Relaxed structures from a DFT study of the aqueous cleavage of the Sn-O bond of Sn(OH)3-OSi(OH)3 (a cluster model of a silicate of Sn) by HCl; 3 further explicit waters, its parts already together

They can include metastable forms and fragments. Learned potentials proposed many of the starting structures.

The reactants' complex (1 Cl, 13 H, 10 O, 1 Si and 1 Sn atoms, singlet), relaxed in B3LYP-D4 in a continuum of water:
26
pbc="F F F"
O -2.07 -0.559 -2.842
Si -0.659 -0.612 -2.01
O 0.464 0.384 -2.723
O -0.241 -2.184 -2.106
O -0.765 -0.078 -0.498
Sn 0.011 1.255 0.782
O 1.033 2.218 -0.928
O -1.522 2.55 0.727
O 1.791 -0.046 0.807
Cl 1.639 -3.002 0.208
O -0.923 -2.502 1.929
O -0.825 0.031 2.352
O 1.127 2.305 2.072
H -2.474 0.305 -3.009
H 0.687 0.292 -3.662
H 0.387 -2.512 -1.416
H 0.97 1.641 -1.743
H -2.227 2.221 0.147
H 1.707 -1.031 0.629
H 2.363 0.055 1.587
H -1.696 -2.717 1.385
H -0.142 -2.74 1.372
H -0.865 -0.981 2.184
H -0.428 0.167 3.23
H 0.681 3.136 2.305
H 1.977 2.404 -0.779

The products' complex (1 Cl, 13 H, 10 O, 1 Si and 1 Sn atoms, singlet), relaxed in B3LYP-D4 in a continuum of water:
26
pbc="F F F"
O 1.795 -0.617 -1.956
Si 0.681 0.28 -2.736
O 0.771 1.863 -2.246
O 0.974 0.258 -4.341
O -0.84 -0.189 -2.416
Sn -0.184 0.493 1.58
O -0.052 2.292 0.278
O -1.289 -0.521 0.168
O 1.446 -0.279 0.65
Cl 1.213 1.599 3.266
O -0.913 -3.09 1.031
O -0.219 -1.331 2.854
O -1.893 1.213 2.374
H 1.721 -0.559 -0.959
H 1.613 2.331 -2.36
H 1.118 -0.59 -4.788
H 0.244 2.163 -0.668
H -2.236 -0.363 0.306
H 2.267 0.033 1.062
H -1.056 -0.331 -1.446
H -1.088 -2.281 0.489
H -0.157 -3.528 0.609
H -0.869 -1.295 3.578
H -0.457 -2.131 2.286
H -1.711 1.781 3.14
H -0.88 2.802 0.244

An intermediate (1 Cl, 13 H, 10 O, 1 Si and 1 Sn atoms, singlet), relaxed in B3LYP-D4 in a continuum of water:
26
pbc="F F F"
O -2.786 -1.72 1.464
Si -1.241 -1.161 1.476
O -1.296 0.18 2.443
O -0.261 -2.327 2.078
O -0.717 -0.641 0.047
Sn 0.961 -0.91 -1.054
O -0.086 0.489 -2.401
O 1.832 -1.974 0.464
O 2.603 -0.631 -2.203
Cl 0.093 -2.804 -2.323
O -1.3 2.476 -1.251
O 1.728 0.904 -0.046
O -0.125 2.293 1.219
H -2.951 -2.59 1.069
H -1.635 0.118 3.348
H 0.613 -2.359 1.599
H 0.511 0.88 -3.061
H 2.412 -2.678 0.135
H 2.604 -1.247 -2.952
H -0.965 2.487 -0.322
H -0.575 1.262 -1.95
H -2.254 2.313 -1.179
H 2.234 1.499 -0.624
H 1.057 1.471 0.444
H -0.581 1.632 1.795
H 0.126 3.038 1.786

An intermediate (1 Cl, 13 H, 10 O, 1 Si and 1 Sn atoms, singlet), relaxed in B3LYP-D4 in a continuum of water:
26
pbc="F F F"
O -1.192 -1.237 2.267
Si -1.589 -1.348 0.698
O -1.123 -2.701 -0.054
O -3.214 -1.187 0.683
O -0.842 -0.084 -0.124
Sn 0.907 -0.055 -1.598
O -0.413 0.644 -2.949
O 0.573 -2.05 -1.907
O 1.966 -0.433 0.088
Cl 2.801 0.235 -3.076
O -0.366 2.12 1.234
O 1.141 2.118 -0.969
O 1.06 0.216 2.512
H -0.336 -0.782 2.486
H -0.452 -2.58 -0.799
H -3.692 -1.41 -0.13
H -1.307 0.626 -2.571
H 0.166 -2.196 -2.777
H 2.913 -0.279 -0.055
H 0.139 1.653 1.942
H -0.963 2.753 1.66
H -0.858 0.792 0.366
H 0.806 2.727 -1.65
H 0.64 2.337 -0.137
H 1.727 0.138 3.21
H 1.509 -0.017 1.651
